Relaxed surfaces of BePd (Pm-3m)

Miller indices refer to the conventional cell with roughly a = 2.8 Å. A slab's termination, or an adsorbate's site, needn't be the most stable one. Unless it was free, the lattice is the bulk crystal's, which may come from another functional.

A (110) slab with H added as an adsorbate (Be16HPd16), relaxed in RPBE with the first 16 atoms held:
33
Lattice="5.699 4.0298 0 -5.699 4.0298 0 0 0 20.3247" pbc="T T F"
Pd -1.425 2.015 5.899
Pd 1.425 2.015 5.899
Pd -1.425 6.045 5.899
Pd 1.425 6.045 5.899
Be 0 0 5.97
Be -2.85 4.03 5.97
Be 0 4.03 5.97
Be 2.85 4.03 5.97
Be -2.85 2.015 7.81
Be 0 2.015 7.81
Be 2.85 2.015 7.81
Be 0 6.045 7.81
Pd -4.274 4.03 7.942
Pd -1.425 4.03 7.942
Pd 1.425 4.03 7.942
Pd 4.274 4.03 7.942
Pd -1.416 2.034 9.891
Pd 1.416 2.034 9.891
Pd -1.425 6.044 9.879
Pd 1.425 6.044 9.879
Be 0 0.018 10.021
Be -2.84 4.043 10.032
Be 0 4.045 9.992
Be 2.84 4.043 10.032
Be -2.842 2.042 11.822
Be 2.842 2.042 11.822
Be 0 6.103 11.837
Be 0 2.071 11.942
Pd -4.27 4.048 11.915
Pd 4.27 4.048 11.915
Pd -1.401 4.098 11.966
Pd 1.401 4.098 11.966
H 0 3.326 12.98

A (110) slab with H added as an adsorbate (Be16HPd16), relaxed in RPBE with the first 16 atoms held:
33
Lattice="5.699 4.0298 0 -5.699 4.0298 0 0 0 20.3247" pbc="T T F"
Pd -1.425 2.015 5.899
Pd 1.425 2.015 5.899
Pd -1.425 6.045 5.899
Pd 1.425 6.045 5.899
Be 0 0 5.97
Be -2.85 4.03 5.97
Be 0 4.03 5.97
Be 2.85 4.03 5.97
Be -2.85 2.015 7.81
Be 0 2.015 7.81
Be 2.85 2.015 7.81
Be 0 6.045 7.81
Pd -4.274 4.03 7.942
Pd -1.425 4.03 7.942
Pd 1.425 4.03 7.942
Pd 4.274 4.03 7.942
Pd -1.427 2.028 9.885
Pd 1.427 2.002 9.885
Pd -1.427 6.032 9.885
Pd 1.427 6.058 9.885
Be -5.697 4.03 10.021
Be -2.85 4.03 10.007
Be -0.002 4.03 10.021
Be 2.85 4.03 10.019
Be 0 2.015 11.832
Be 0 6.045 11.832
Be -2.85 2.023 11.878
Pd 1.42 4.03 11.912
Pd 4.279 4.03 11.912
Be -2.85 6.036 11.878
Pd -4.242 4.03 11.978
Pd -1.457 4.03 11.978
H -2.85 4.03 13.132

A (110) slab with H added as an adsorbate (Be16HPd16), relaxed in RPBE with the first 16 atoms held:
33
Lattice="5.699 4.0298 0 -5.699 4.0298 0 0 0 20.3247" pbc="T T F"
Pd -1.425 2.015 5.899
Pd 1.425 2.015 5.899
Pd -1.425 6.045 5.899
Pd 1.425 6.045 5.899
Be 0 0 5.97
Be -2.85 4.03 5.97
Be 0 4.03 5.97
Be 2.85 4.03 5.97
Be -2.85 2.015 7.81
Be 0 2.015 7.81
Be 2.85 2.015 7.81
Be 0 6.045 7.81
Pd -4.274 4.03 7.942
Pd -1.425 4.03 7.942
Pd 1.425 4.03 7.942
Pd 4.274 4.03 7.942
Pd -1.397 1.983 9.906
Pd 1.425 2.007 9.858
Pd -1.453 6.013 9.906
Pd 1.425 6.06 9.882
Be -2.84 4.009 10.016
Be 0.007 4.012 10.023
Be 2.843 4.012 10.023
Be -0.009 8.039 10.016
Be -0.035 5.978 11.832
Be 2.885 5.978 11.832
Be 0.133 1.912 11.931
Pd -1.411 3.96 11.93
Pd 1.425 4.032 11.917
Pd 4.26 3.96 11.93
Be -2.983 5.942 11.931
Pd -4.274 3.889 11.96
H 1.425 1.271 12.992
